Relaxed point defects in NiSi (P213)

Each is one defect in a periodic cell, named by the atoms that it adds and removes. Nearby atoms may have rearranged, and its site needn't be the most stable one. Unless it was free, the lattice is the bulk crystal's, which may come from another functional.

Pb in place of one Ni atom (Ni35PbSi36), relaxed in r2SCAN:
72
Lattice="0 -4.4644 -8.9289 -8.9289 0 4.4644 -4.4644 8.9289 0" pbc="T T T"
Si -2.636 -2.682 -7.151
Ni -4.976 2.624 -7.16
Ni -7.097 -0.407 -6.278
Ni -2.679 -0.435 -6.27
Si -4.888 0.428 -6.261
Si -4.929 -4.011 -6.232
Ni -7.148 4.036 -6.193
Si -4.915 4.86 -6.011
Ni -6.205 -2.563 -4.917
Ni -1.812 -2.621 -4.876
Si -4.023 -1.756 -4.912
Si -8.513 -1.568 -4.921
Ni -10.654 1.771 -4.889
Ni -6.218 1.806 -4.903
Si -8.462 2.68 -4.892
Si -4.007 2.674 -4.929
Pb -8.592 -4.111 -4.092
Si -1.81 -0.426 -4.085
Si -10.501 4.024 -4.057
Si -10.692 -0.464 -4.012
Si -6.258 -0.379 -4.017
Ni -8.472 0.531 -3.989
Ni -4.012 0.488 -4.033
Si -6.251 4.037 -3.999
Ni -8.402 4.962 -4.019
Ni -3.969 4.881 -3.919
Ni -4.85 -1.708 -2.683
Si -11.609 1.847 -2.689
Si -7.1 1.819 -2.654
Si -2.682 1.847 -2.696
Ni -4.906 2.681 -2.692
Si -7.115 6.284 -2.653
Ni -4.921 7.107 -2.703
Si -7.004 -2.568 -2.581
Ni -9.369 -1.757 -2.592
Ni -9.315 2.671 -2.641
Ni -7.149 -0.401 -1.764
Ni -2.725 -0.441 -1.827
Si -9.376 0.451 -1.813
Si -4.905 0.472 -1.811
Ni -7.121 4.023 -1.774
Si -4.906 4.833 -1.768
Si -9.31 4.924 -1.807
Ni -11.501 4.029 -1.736
Ni -2.66 4.015 -1.749
Si -3.994 6.771 -0.556
Ni -10.712 1.798 -0.477
Ni -1.837 1.769 -0.516
Ni -6.292 6.199 -0.46
Si -8.46 -1.828 -0.408
Ni -6.266 1.769 -0.435
Si -4.04 2.631 -0.443
Si -8.476 2.682 -0.434
Ni -10.664 6.229 -0.399
Si -8.534 7.126 -0.446
Ni -8.441 0.459 0.343
Si -10.702 4.023 0.45
Si -6.27 4.002 0.438
Si -6.296 -0.453 0.451
Ni -4.153 0.496 0.473
Ni -3.989 4.772 0.508
Ni -8.473 4.915 0.452
Si -6.626 8.344 0.474
Si -7.153 1.772 1.841
Ni -9.349 2.738 1.773
Ni -4.92 2.661 1.789
Si -11.545 6.249 1.804
Si -7.143 6.245 1.829
Ni -9.361 7.169 1.801
Si -9.516 0.473 2.326
Si -9.347 4.933 2.655
Ni -11.632 8.413 2.655

Pb in place of one Si atom (Ni36PbSi35), relaxed in r2SCAN:
72
Lattice="0 -4.4644 -8.9289 -8.9289 0 4.4644 -4.4644 8.9289 0" pbc="T T T"
Ni -4.913 2.655 -7.161
Si -2.698 -2.688 -7.105
Si -4.898 -4.043 -6.272
Si -4.893 0.437 -6.273
Si -4.958 4.829 -6.26
Ni -7.142 -0.436 -6.243
Ni -2.699 -0.442 -6.239
Ni -7.184 3.992 -6.231
Ni -6.222 -2.653 -5.087
Si -8.558 -1.803 -4.961
Ni -1.765 -2.678 -4.906
Si -4.018 -1.809 -4.922
Ni -10.701 1.74 -4.925
Ni -6.238 1.814 -4.927
Si -8.499 2.652 -4.875
Si -4.043 2.666 -4.885
Ni -8.566 -4.11 -4.099
Si -6.201 -0.364 -4.06
Si -10.724 3.972 -4.101
Si -10.737 -0.437 -4.044
Si -1.807 -0.431 -4.024
Ni -8.454 0.426 -4.009
Ni -3.991 0.484 -4.029
Si -6.263 4.05 -4.033
Ni -8.495 4.924 -3.997
Ni -4.008 4.933 -4.029
Ni -9.545 -1.764 -2.662
Ni -4.706 -1.669 -2.714
Si -11.574 1.759 -2.686
Si -7.134 1.845 -2.686
Si -2.666 1.803 -2.654
Ni -9.374 2.699 -2.685
Ni -4.911 2.701 -2.684
Si -7.089 6.251 -2.67
Ni -4.922 7.153 -2.662
Pb -7.089 -2.63 -2.631
Ni -2.654 -0.439 -1.764
Si -9.385 0.444 -1.812
Si -4.877 0.459 -1.789
Ni -11.592 3.842 -1.761
Ni -7.111 4.018 -1.781
Ni -2.685 4.007 -1.778
Si -4.879 4.902 -1.803
Ni -7.169 -0.24 -1.683
Si -9.292 4.882 -1.739
Ni -6.225 1.825 -0.454
Ni -6.239 6.233 -0.451
Si -8.513 -1.737 -0.373
Ni -10.705 1.761 -0.436
Ni -1.807 1.757 -0.443
Si -8.49 2.667 -0.447
Si -4.021 2.662 -0.435
Si -8.474 7.138 -0.413
Si -4.021 7.097 -0.443
Ni -10.604 6.223 -0.244
Si -10.74 4.012 0.437
Si -6.257 4.034 0.434
Ni -4.021 4.904 0.447
Si -6.293 8.469 0.45
Si -6.248 -0.411 0.451
Ni -8.497 0.478 0.463
Ni -4.011 0.454 0.459
Ni -8.448 4.902 0.478
Ni -9.39 2.688 1.749
Si -7.139 1.824 1.757
Ni -4.904 2.694 1.759
Si -11.609 6.26 1.835
Si -7.122 6.261 1.801
Ni -9.367 7.15 1.823
Si -9.379 0.447 2.643
Ni -7.168 -0.446 2.66
Si -9.353 4.886 2.668
